Relaxed structures: La2PtAl6Si4

In La2PtAl6Si4, one Si atom in 16 (site 1 of 2) was replaced by Ga or Sn. All runs used one cell of 52 atoms, in which the atoms and the lattice relaxed.

La2PtAl6Si4 (R-3m), relaxed in PBEsol:
{"group": "R-3m", "cell": {"a": 4.177, "c": 52.401}, "sites": [["Al", "6c", 0, 0, 0.0484], ["Al", "6c", 0, 0, 0.1846], ["Al", "6c", 0, 0, 0.3188], ["La", "6c", 0, 0, 0.433], ["Pt", "3a", 0, 0, 0], ["Si", "6c", 0, 0, 0.136], ["Si", "6c", 0, 0, 0.2687]]}

Ga substituting for Si (site 1 of 2) in La2PtAl6Si4 (R-3m), 1 in 16, relaxed in r2SCAN:
{"group": "R3m", "cell": {"a": 8.382, "c": 53.263}, "sites": [["Al", "3a", 0, 0, 0.0475], ["Al", "3a", 0, 0, 0.1843], ["Al", "3a", 0, 0, 0.3191], ["Al", "3a", 0, 0, 0.6809], ["Al", "3a", 0, 0, 0.8161], ["Al", "3a", 0, 0, 0.9524], ["Al", "9b", 0, 0.5, 0.0476], ["Al", "9b", 0.0001, 0.5, 0.319], ["Al", "9b", 0.0001, 0.5001, 0.6809], ["Al", "9b", 0.1667, 0.3334, 0.2858], ["Al", "9b", 0.1672, 0.3343, 0.1491], ["Al", "9b", 0.168, 0.3361, 0.5176], ["Ga", "3a", 0, 0, 0.865], ["La", "3a", 0, 0, 0.4322], ["La", "3a", 0, 0, 0.5675], ["La", "9b", 0.0006, 0.5003, 0.4325], ["La", "9b", 0.167, 0.3339, 0.9007], ["Pt", "3a", 0, 0, 0.9999], ["Pt", "9b", 0, 0.5, 0], ["Si", "3a", 0, 0, 0.1365], ["Si", "3a", 0, 0, 0.2696], ["Si", "3a", 0, 0, 0.7303], ["Si", "9b", 0.0001, 0.5001, 0.136], ["Si", "9b", 0.0003, 0.5001, 0.2696], ["Si", "9b", 0.0004, 0.5002, 0.7303], ["Si", "9b", 0.1672, 0.3344, 0.1969]]}

Ga substituting for Si (site 1 of 2) in La2PtAl6Si4 (R-3m), 1 in 16, relaxed in PBEsol:
{"group": "R3m", "cell": {"a": 8.355, "c": 52.491}, "sites": [["Al", "3a", 0, 0, 0.0482], ["Al", "3a", 0, 0, 0.1847], ["Al", "3a", 0, 0, 0.3188], ["Al", "3a", 0, 0, 0.6813], ["Al", "3a", 0, 0, 0.8155], ["Al", "3a", 0, 0, 0.9515], ["Al", "9b", 0.0001, 0.5, 0.3187], ["Al", "9b", 0.0002, 0.5001, 0.6812], ["Al", "9b", 0.1667, 0.3333, 0.3817], ["Al", "9b", 0.1669, 0.3337, 0.285], ["Al", "9b", 0.167, 0.3341, 0.1488], ["Al", "9b", 0.1678, 0.3355, 0.518], ["Ga", "3a", 0, 0, 0.8654], ["La", "3a", 0, 0, 0.4327], ["La", "3a", 0, 0, 0.5671], ["La", "9b", 0.0003, 0.5002, 0.4329], ["La", "9b", 0.1674, 0.3347, 0.9004], ["Pt", "3a", 0, 0, 0.9999], ["Pt", "9b", 0.1667, 0.3334, 0.3333], ["Si", "3a", 0, 0, 0.136], ["Si", "3a", 0, 0, 0.2688], ["Si", "3a", 0, 0, 0.7312], ["Si", "9b", 0, 0.5, 0.1356], ["Si", "9b", 0.0002, 0.5001, 0.2687], ["Si", "9b", 0.0003, 0.5002, 0.7312], ["Si", "9b", 0.1672, 0.3344, 0.1974]]}

Sn substituting for Si (site 1 of 2) in La2PtAl6Si4 (R-3m), 1 in 16, relaxed in r2SCAN:
{"group": "R3m", "cell": {"a": 8.413, "c": 53.328}, "sites": [["Al", "3a", 0, 0, 0.0474], ["Al", "3a", 0, 0, 0.1873], ["Al", "3a", 0, 0, 0.319], ["Al", "3a", 0, 0, 0.6801], ["Al", "3a", 0, 0, 0.8159], ["Al", "3a", 0, 0, 0.9526], ["Al", "9b", 0.0003, 0.5002, 0.9523], ["Al", "9b", 0.0013, 0.5006, 0.0472], ["Al", "9b", 0.1667, 0.3335, 0.0139], ["Al", "9b", 0.1669, 0.3338, 0.6524], ["Al", "9b", 0.1673, 0.3346, 0.5178], ["Al", "9b", 0.1761, 0.3522, 0.1501], ["La", "3a", 0, 0, 0.4325], ["La", "3a", 0, 0, 0.5682], ["La", "9b", 0.0003, 0.5002, 0.5676], ["La", "9b", 0.0066, 0.5033, 0.4315], ["Pt", "3a", 0, 0, 0], ["Pt", "9b", 0.0003, 0.5002, 0.9997], ["Si", "3a", 0, 0, 0.2695], ["Si", "3a", 0, 0, 0.7294], ["Si", "3a", 0, 0, 0.8635], ["Si", "9b", 0.1667, 0.3335, 0.0634], ["Si", "9b", 0.1671, 0.3342, 0.6031], ["Si", "9b", 0.1673, 0.3346, 0.4696], ["Si", "9b", 0.1685, 0.3371, 0.1976], ["Sn", "3a", 0, 0, 0.1363]]}

Sn substituting for Si (site 1 of 2) in La2PtAl6Si4 (R-3m), 1 in 16, relaxed in PBEsol:
{"group": "R3m", "cell": {"a": 8.386, "c": 52.561}, "sites": [["Al", "3a", 0, 0, 0.0483], ["Al", "3a", 0, 0, 0.1879], ["Al", "3a", 0, 0, 0.3186], ["Al", "3a", 0, 0, 0.6804], ["Al", "3a", 0, 0, 0.8156], ["Al", "3a", 0, 0, 0.9518], ["Al", "9b", 0.0003, 0.5002, 0.9514], ["Al", "9b", 0.0014, 0.5007, 0.0479], ["Al", "9b", 0.1668, 0.3335, 0.0142], ["Al", "9b", 0.1669, 0.3339, 0.6521], ["Al", "9b", 0.1673, 0.3347, 0.5181], ["Al", "9b", 0.1765, 0.353, 0.1497], ["La", "3a", 0, 0, 0.4328], ["La", "3a", 0, 0, 0.5679], ["La", "9b", 0.0007, 0.5003, 0.5672], ["La", "9b", 0.0068, 0.5034, 0.4319], ["Pt", "3a", 0, 0, 0.0001], ["Pt", "9b", 0.0004, 0.5002, 0.9997], ["Si", "3a", 0, 0, 0.2686], ["Si", "3a", 0, 0, 0.7302], ["Si", "3a", 0, 0, 0.8639], ["Si", "9b", 0.1667, 0.3334, 0.0643], ["Si", "9b", 0.1672, 0.3343, 0.6022], ["Si", "9b", 0.1676, 0.3353, 0.469], ["Si", "9b", 0.1686, 0.3372, 0.198], ["Sn", "3a", 0, 0, 0.1363]]}
